Relaxed structures from a DFT study of interstitial S at the 90° Shockley partial in Si (Fd-3m)

They can include metastable forms and reference structures, such as a clean host or a free molecule. Learned potentials proposed many of the starting structures, and made any amorphous part.

The defect in the dipole's cell (SSi576, charge +1), relaxed in r2SCAN:
577
Lattice="18.8602 -18.9094 0.0129 21.0645 18.9094 -0.0214 0 0 15.3992" pbc="T T T"
Si 19.676 -16.149 0.009
Si 21.86 -15.348 0.015
Si 21.75 -12.99 0.011
Si 17.326 -12.182 0.012
Si 23.933 -12.163 0.01
Si 10.547 -9.868 0.015
Si 17.276 -9.821 0.009
Si 23.9 -9.822 0.006
Si 19.498 -9.045 0.008
Si 19.515 -6.685 0.008
Si 8.258 -5.888 0.009
Si 15.065 -5.896 0.003
Si 21.739 -5.903 0.004
Si 28.332 -5.941 0.019
Si 28.364 -3.601 0.029
Si 15.158 -3.53 0.003
Si 21.83 -3.544 0.003
Si 3.684 -2.761 0.018
Si 17.429 -2.756 0.002
Si 17.723 -0.406 0.011
Si 1.097 0.395 0.026
Si 20.24 2.749 0.003
Si 7.35 2.788 0.001
Si 13.743 2.894 0.017
Si 22.485 3.544 0
Si 15.948 3.609 0.006
Si 29.346 5.834 0.023
Si 16.013 5.945 0.009
Si 22.607 5.903 0.002
Si 31.61 6.639 -0.009
Si 18.222 6.716 0.001
Si 24.852 6.676 0.003
Si 24.888 9.044 0.002
Si 11.644 9.065 -0.01
Si 18.245 9.064 0.003
Si 13.848 9.834 0.024
Si 27.124 9.826 0.011
Si 20.454 9.852 -0.003
Si 20.42 12.209 -0.005
Si 27.101 12.202 0
Si 16.017 12.951 -0.013
Si 22.632 12.994 -0.006
Si 22.538 15.353 -0.009
Si 18.104 16.139 -0.011
Si 3.358 -0.401 0.079
Si 7.634 0.424 0.071
Si 13.822 12.168 0.057
Si 30.57 -2.841 0.161
Si 13.343 0.613 0.262
Si 31.085 -0.595 0.69
Si 11.132 0.615 1.255
Si 33.31 -0.577 1.684
Si 11.715 -3.429 1.805
Si 10.581 2.867 1.76
Si 16.39 -16.139 1.936
Si 18.58 -15.342 1.939
Si 18.441 -12.985 1.937
Si 25.032 -12.959 1.922
Si 13.962 -12.207 1.938
Si 20.644 -12.2 1.936
Si 13.924 -9.829 1.929
Si 20.597 -9.845 1.932
Si 27.189 -9.818 1.906
Si 22.801 -9.056 1.933
Si 29.407 -9.092 1.925
Si 9.428 -9.047 1.942
Si 16.157 -9.04 1.938
Si 29.398 -6.772 1.933
Si 16.171 -6.67 1.94
Si 22.809 -6.712 1.931
Si 9.433 -6.642 1.929
Si 18.414 -5.899 1.936
Si 25.018 -5.949 1.923
Si 11.683 -5.828 1.868
Si 25.068 -3.612 1.925
Si 4.835 -3.538 1.948
Si 18.508 -3.537 1.939
Si 33.749 -2.87 1.923
Si 20.755 -2.751 1.929
Si 14.049 -2.703 1.907
Si 27.411 -0.562 1.873
Si 21.023 -0.399 1.912
Si 23.289 0.385 1.863
Si 37.731 0.405 1.913
Si 23.584 2.736 1.917
Si 4.095 2.759 1.933
Si 16.957 2.757 1.936
Si 19.179 3.548 1.932
Si 25.869 3.487 1.914
Si 6.244 3.607 1.904
Si 33.293 3.606 1.918
Si 12.713 3.731 1.921
Si 19.291 5.905 1.928
Si 25.971 5.864 1.92
Si 32.778 5.907 1.925
Si 12.735 6.039 1.93
Si 14.949 6.745 1.933
Si 21.514 6.698 1.927
Si 8.349 6.769 1.862
Si 28.26 9.03 1.936
Si 14.952 9.073 1.944
Si 21.552 9.06 1.926
Si 23.778 9.844 1.925
Si 17.152 9.855 1.928
Si 17.114 12.2 1.926
Si 23.754 12.21 1.923
Si 19.31 12.992 1.921
Si 25.978 13.005 1.925
Si 19.212 15.344 1.913
Si 21.403 16.143 1.914
Si 21.097 18.503 1.923
Si 31.59 -5.997 2.02
Si 27.271 -2.886 1.952
Si 7.059 -2.711 1.956
Si 14.521 -0.375 2.008
Si 4.488 0.41 2
Si 16.736 0.402 1.96
Si 29.76 2.494 2.029
Si 28.232 6.632 1.957
Si 31.571 -3.671 2.084
Si 6.798 -0.344 2.107
S 31.823 2.094 2.241
Si 29.54 0.177 2.292
Si 11.23 -0.345 3.461
Si 34.309 0.367 3.669
Si 9.476 3.683 3.695
Si 26.091 -9.074 3.839
Si 12.778 -9.035 3.846
Si 12.788 -6.635 3.824
Si 10.656 -2.652 3.753
Si 24.238 -0.416 3.835
Si 36.596 -0.411 3.791
Si 26.446 0.342 3.795
Si 1.116 0.402 3.848
Si 13.683 2.782 3.826
Si 22.498 3.54 3.847
Si 22.618 5.905 3.848
Si 9.454 6.008 3.764
Si 24.865 6.682 3.845
Si 18.234 9.045 3.85
Si 24.906 9.059 3.845
Si 20.412 12.199 3.847
Si 27.144 12.249 3.846
Si 22.621 12.984 3.846
Si 22.521 15.342 3.84
Si 18.115 16.149 3.838
Si 19.681 -16.146 3.874
Si 15.345 -15.344 3.916
Si 21.862 -15.343 3.871
Si 15.111 -12.989 3.868
Si 21.745 -12.992 3.863
Si 17.324 -12.193 3.864
Si 23.937 -12.196 3.858
Si 10.543 -9.876 3.863
Si 23.891 -9.854 3.856
Si 17.278 -9.832 3.861
Si 19.499 -9.053 3.859
Si 19.516 -6.695 3.858
Si 26.083 -6.749 3.851
Si 28.3 -6.049 3.855
Si 15.049 -5.87 3.863
Si 21.736 -5.908 3.856
Si 8.32 -5.809 3.863
Si 28.308 -3.746 3.866
Si 21.824 -3.553 3.855
Si 34.815 -3.598 3.871
Si 15.118 -3.493 3.87
Si 8.309 -3.394 3.853
Si 3.66 -2.77 3.864
Si 24.045 -2.772 3.851
Si 17.408 -2.743 3.866
Si 3.345 -0.409 3.87
Si 17.707 -0.392 3.922
Si 13.425 0.425 3.9
Si 19.975 0.396 3.873
Si 20.252 2.749 3.855
Si 26.856 2.689 3.918
Si 34.239 2.758 3.886
Si 7.305 2.891 3.857
Si 15.896 3.557 3.856
Si 29.334 5.819 3.907
Si 15.99 5.91 3.858
Si 31.604 6.628 3.865
Si 18.204 6.693 3.852
Si 11.646 6.776 3.851
Si 11.639 9.096 3.858
Si 13.856 9.825 3.876
Si 20.443 9.841 3.851
Si 27.146 9.858 3.855
Si 13.839 12.149 3.907
Si 16.019 12.968 3.859
Si 30.442 -2.871 4.018
Si 29.149 3.43 4.047
Si 7.707 0.6 4.123
Si 29.842 -0.633 4.528
Si 9.909 0.605 5.124
Si 27.649 -0.633 5.536
Si 10.451 2.849 5.626
Si 11.705 -3.438 5.738
Si 33.418 -0.404 5.687
Si 37.727 0.396 5.713
Si 32.886 3.517 5.737
Si 8.364 6.749 5.714
Si 21.122 18.508 5.749
Si 16.411 -16.15 5.838
Si 18.593 -15.347 5.821
Si 18.437 -12.99 5.796
Si 25.031 -12.946 5.797
Si 13.955 -12.202 5.782
Si 20.641 -12.203 5.791
Si 13.919 -9.829 5.77
Si 20.594 -9.848 5.788
Si 27.197 -9.828 5.76
Si 9.426 -9.051 5.789
Si 22.8 -9.06 5.781
Si 29.403 -9.063 5.794
Si 16.154 -9.046 5.781
Si 9.431 -6.65 5.785
Si 16.175 -6.679 5.779
Si 22.81 -6.715 5.782
Si 29.396 -6.742 5.802
Si 25.018 -5.951 5.776
Si 31.6 -5.992 5.84
Si 18.417 -5.906 5.781
Si 11.677 -5.835 5.762
Si 4.819 -3.555 5.781
Si 25.066 -3.618 5.779
Si 18.515 -3.547 5.781
Si 27.274 -2.914 5.772
Si 20.76 -2.755 5.783
Si 33.696 -2.773 5.767
Si 7.029 -2.713 5.77
Si 14.009 -2.696 5.817
Si 21.032 -0.404 5.797
Si 4.326 0.404 5.824
Si 16.575 0.408 5.845
Si 23.261 0.397 5.784
Si 23.54 2.75 5.8
Si 30.639 2.679 5.836
Si 4.098 2.77 5.786
Si 16.943 2.752 5.784
Si 19.175 3.542 5.778
Si 25.793 3.526 5.817
Si 6.253 3.628 5.802
Si 12.66 3.586 5.752
Si 12.704 5.931 5.761
Si 19.288 5.903 5.777
Si 25.958 5.891 5.782
Si 32.798 5.884 5.775
Si 14.914 6.702 5.783
Si 21.516 6.69 5.774
Si 28.221 6.664 5.809
Si 14.935 9.043 5.798
Si 28.253 9.048 5.787
Si 21.551 9.052 5.774
Si 17.142 9.825 5.775
Si 23.778 9.833 5.773
Si 17.117 12.168 5.771
Si 23.749 12.199 5.768
Si 19.306 12.991 5.771
Si 25.972 12.99 5.77
Si 19.216 15.349 5.766
Si 21.409 16.144 5.768
Si 31.57 -3.668 5.888
Si 6.532 -0.378 5.883
Si 14.255 -0.335 5.946
Si 31.216 0.374 6.128
Si 9.815 -0.377 7.308
Si 26.749 0.329 7.543
Si 10.406 -2.685 7.595
Si 24.429 -0.411 7.642
Si 34.512 0.378 7.592
Si 9.477 3.676 7.585
Si 9.447 5.998 7.641
Si 19.693 -16.147 7.74
Si 21.872 -15.345 7.732
Si 15.082 -12.994 7.714
Si 21.754 -12.988 7.716
Si 17.304 -12.2 7.716
Si 23.937 -12.159 7.713
Si 10.549 -9.868 7.714
Si 17.265 -9.834 7.712
Si 23.905 -9.817 7.709
Si 12.785 -9.055 7.696
Si 19.49 -9.051 7.711
Si 26.112 -9.036 7.685
Si 12.81 -6.67 7.674
Si 19.514 -6.69 7.711
Si 26.126 -6.697 7.7
Si 8.258 -5.888 7.709
Si 15.063 -5.898 7.705
Si 21.741 -5.902 7.708
Si 28.339 -5.931 7.721
Si 28.377 -3.586 7.729
Si 34.796 -3.616 7.674
Si 8.184 -3.515 7.697
Si 15.157 -3.532 7.704
Si 21.839 -3.542 7.71
Si 3.684 -2.761 7.721
Si 17.426 -2.757 7.706
Si 24.072 -2.755 7.701
Si 17.719 -0.407 7.715
Si 36.725 -0.403 7.659
Si 1.1 0.396 7.736
Si 19.952 0.398 7.7
Si 20.23 2.75 7.714
Si 27.015 2.69 7.66
Si 34.02 2.714 7.69
Si 7.356 2.787 7.7
Si 13.74 2.895 7.714
Si 29.341 3.428 7.719
Si 22.472 3.546 7.721
Si 15.944 3.61 7.704
Si 36.243 3.551 7.699
Si 29.362 5.825 7.714
Si 16.011 5.946 7.708
Si 22.608 5.905 7.706
Si 31.611 6.641 7.695
Si 11.65 6.743 7.681
Si 18.22 6.717 7.702
Si 24.854 6.678 7.709
Si 24.889 9.046 7.704
Si 11.645 9.064 7.69
Si 18.244 9.065 7.704
Si 13.849 9.834 7.723
Si 27.125 9.826 7.715
Si 20.453 9.853 7.698
Si 20.419 12.21 7.697
Si 27.102 12.201 7.701
Si 16.016 12.955 7.684
Si 22.631 12.994 7.695
Si 22.537 15.354 7.695
Si 18.1 16.141 7.685
Si 30.59 -2.844 7.848
Si 3.36 -0.402 7.785
Si 7.635 0.424 7.772
Si 13.822 12.168 7.755
Si 13.342 0.613 7.961
Si 31.127 -0.595 8.335
Si 11.132 0.615 8.955
Si 33.331 -0.591 9.354
Si 11.713 -3.429 9.505
Si 10.582 2.866 9.459
Si 16.333 -16.142 9.64
Si 18.542 -15.344 9.643
Si 18.434 -12.986 9.637
Si 25.037 -12.958 9.622
Si 13.902 -12.256 9.635
Si 20.641 -12.196 9.636
Si 13.894 -9.864 9.628
Si 20.601 -9.839 9.632
Si 27.192 -9.817 9.606
Si 16.133 -9.063 9.638
Si 29.41 -9.091 9.625
Si 9.43 -9.046 9.64
Si 22.809 -9.041 9.633
Si 29.4 -6.772 9.632
Si 16.161 -6.686 9.64
Si 22.832 -6.69 9.631
Si 9.433 -6.642 9.629
Si 18.406 -5.908 9.636
Si 25.047 -5.909 9.624
Si 11.682 -5.827 9.568
Si 25.132 -3.556 9.626
Si 4.835 -3.538 9.649
Si 18.506 -3.543 9.64
Si 33.74 -2.882 9.623
Si 20.755 -2.752 9.63
Si 14.046 -2.703 9.607
Si 21.027 -0.399 9.613
Si 27.6 -0.428 9.582
Si 23.297 0.389 9.564
Si 37.708 0.405 9.614
Si 23.609 2.739 9.617
Si 4.117 2.759 9.636
Si 16.946 2.758 9.637
Si 32.739 3.387 9.618
Si 25.911 3.486 9.613
Si 6.26 3.61 9.605
Si 19.165 3.552 9.634
Si 12.713 3.731 9.62
Si 32.724 5.801 9.617
Si 19.288 5.908 9.628
Si 25.986 5.864 9.62
Si 12.736 6.038 9.63
Si 14.948 6.746 9.633
Si 21.513 6.702 9.627
Si 8.353 6.77 9.562
Si 28.266 9.023 9.636
Si 14.951 9.075 9.645
Si 21.55 9.063 9.627
Si 23.777 9.846 9.625
Si 17.149 9.859 9.627
Si 17.11 12.204 9.625
Si 23.754 12.211 9.623
Si 19.306 12.995 9.621
Si 25.979 13.005 9.626
Si 19.203 15.347 9.613
Si 21.394 16.144 9.615
Si 21.082 18.504 9.625
Si 31.591 -5.999 9.718
Si 27.349 -2.785 9.655
Si 7.06 -2.712 9.656
Si 14.517 -0.375 9.708
Si 4.493 0.409 9.703
Si 16.729 0.403 9.66
Si 30.381 2.648 9.72
Si 28.25 6.623 9.656
Si 31.565 -3.673 9.785
Si 6.801 -0.346 9.808
Si 29.801 0.342 10.012
Si 11.229 -0.345 11.16
Si 34.243 0.342 11.382
Si 9.483 3.683 11.396
Si 26.094 -9.068 11.537
Si 12.776 -9.033 11.544
Si 26.092 -6.74 11.548
Si 12.788 -6.634 11.523
Si 21.837 -3.549 11.549
Si 24.063 -2.76 11.545
Si 10.655 -2.652 11.453
Si 24.278 -0.405 11.521
Si 36.561 -0.409 11.487
Si 1.11 0.402 11.546
Si 26.498 0.367 11.473
Si 33.99 2.709 11.526
Si 13.679 2.783 11.528
Si 20.248 2.75 11.547
Si 22.494 3.542 11.531
Si 36.225 3.535 11.535
Si 22.62 5.906 11.544
Si 9.457 6.008 11.464
Si 24.87 6.682 11.54
Si 18.232 9.047 11.549
Si 24.907 9.059 11.543
Si 20.409 12.201 11.547
Si 27.145 12.248 11.545
Si 22.619 12.985 11.545
Si 22.518 15.343 11.538
Si 18.101 16.153 11.538
Si 19.69 -16.144 11.55
Si 21.87 -15.341 11.559
Si 15.074 -13.009 11.554
Si 21.748 -12.989 11.558
Si 17.298 -12.212 11.558
Si 23.939 -12.192 11.555
Si 10.547 -9.873 11.561
Si 17.265 -9.846 11.556
Si 23.896 -9.849 11.553
Si 19.49 -9.059 11.556
Si 19.516 -6.699 11.554
Si 28.307 -6.038 11.552
Si 15.047 -5.871 11.561
Si 21.74 -5.905 11.553
Si 8.321 -5.809 11.562
Si 28.323 -3.731 11.562
Si 34.803 -3.595 11.58
Si 15.116 -3.494 11.568
Si 8.31 -3.395 11.554
Si 3.658 -2.77 11.562
Si 17.406 -2.743 11.563
Si 3.341 -0.409 11.569
Si 17.703 -0.393 11.619
Si 13.423 0.425 11.6
Si 19.969 0.397 11.566
Si 26.978 2.694 11.578
Si 7.313 2.891 11.558
Si 15.89 3.558 11.557
Si 29.357 5.818 11.614
Si 15.988 5.911 11.558
Si 31.61 6.633 11.551
Si 18.202 6.695 11.551
Si 11.647 6.776 11.551
Si 11.64 9.095 11.557
Si 13.856 9.827 11.577
Si 20.441 9.843 11.551
Si 27.148 9.857 11.551
Si 13.835 12.151 11.609
Si 16.014 12.97 11.561
Si 30.456 -2.862 11.724
Si 29.33 3.42 11.682
Si 7.711 0.599 11.823
Si 29.897 -0.61 12.23
Si 9.911 0.604 12.825
Si 27.675 -0.621 13.22
Si 10.452 2.848 13.329
Si 16.39 -16.148 13.442
Si 11.705 -3.438 13.437
Si 33.407 -0.41 13.428
Si 37.703 0.393 13.409
Si 8.364 6.749 13.412
Si 21.107 18.508 13.444
Si 18.578 -15.348 13.466
Si 18.434 -12.99 13.482
Si 25.031 -12.945 13.494
Si 13.953 -12.201 13.48
Si 20.64 -12.203 13.484
Si 13.918 -9.828 13.467
Si 20.594 -9.847 13.482
Si 27.197 -9.828 13.458
Si 9.428 -9.051 13.487
Si 22.8 -9.059 13.476
Si 29.403 -9.064 13.492
Si 16.153 -9.046 13.479
Si 9.431 -6.65 13.484
Si 16.175 -6.679 13.475
Si 22.812 -6.712 13.479
Si 29.395 -6.742 13.499
Si 31.597 -5.988 13.543
Si 18.417 -5.906 13.477
Si 25.022 -5.946 13.472
Si 11.678 -5.835 13.461
Si 4.819 -3.555 13.478
Si 25.075 -3.611 13.474
Si 18.516 -3.547 13.475
Si 27.285 -2.904 13.466
Si 20.762 -2.754 13.473
Si 33.693 -2.777 13.49
Si 7.029 -2.713 13.469
Si 14.009 -2.696 13.516
Si 21.034 -0.403 13.482
Si 4.327 0.405 13.519
Si 16.574 0.409 13.543
Si 23.264 0.399 13.458
Si 4.099 2.77 13.478
Si 16.943 2.752 13.482
Si 23.553 2.75 13.464
Si 19.175 3.542 13.472
Si 25.813 3.523 13.451
Si 32.876 3.52 13.496
Si 6.254 3.628 13.498
Si 12.66 3.586 13.455
Si 12.704 5.931 13.462
Si 19.288 5.903 13.474
Si 25.961 5.89 13.476
Si 32.794 5.887 13.47
Si 14.914 6.703 13.484
Si 21.516 6.69 13.47
Si 28.222 6.665 13.504
Si 14.934 9.043 13.498
Si 28.254 9.049 13.483
Si 21.551 9.052 13.471
Si 17.142 9.825 13.475
Si 23.778 9.833 13.47
Si 17.115 12.168 13.471
Si 23.749 12.199 13.466
Si 19.303 12.993 13.47
Si 25.972 12.99 13.468
Si 19.212 15.352 13.464
Si 21.406 16.145 13.465
Si 31.564 -3.663 13.603
Si 6.533 -0.378 13.581
Si 14.255 -0.335 13.645
Si 30.642 2.67 13.606
Si 31.211 0.362 13.894
Si 9.815 -0.377 15.009
Si 26.712 0.312 15.222
Si 10.406 -2.686 15.295
Si 24.402 -0.417 15.325
Si 34.515 0.393 15.322
Si 26.928 2.683 15.333
Si 34.215 2.763 15.328
Si 9.472 3.676 15.286
Si 9.446 5.998 15.34
Si 15.321 -15.326 15.369
Si 15.112 -12.971 15.402
Si 12.788 -9.055 15.396
Si 26.107 -9.043 15.382
Si 12.81 -6.669 15.373
Si 26.119 -6.705 15.397
Si 34.803 -3.623 15.384
Si 8.184 -3.515 15.397
Si 24.059 -2.763 15.392
Si 36.721 -0.406 15.371
Si 19.958 0.398 15.391
Si 29.206 3.444 15.365
Si 11.649 6.743 15.382
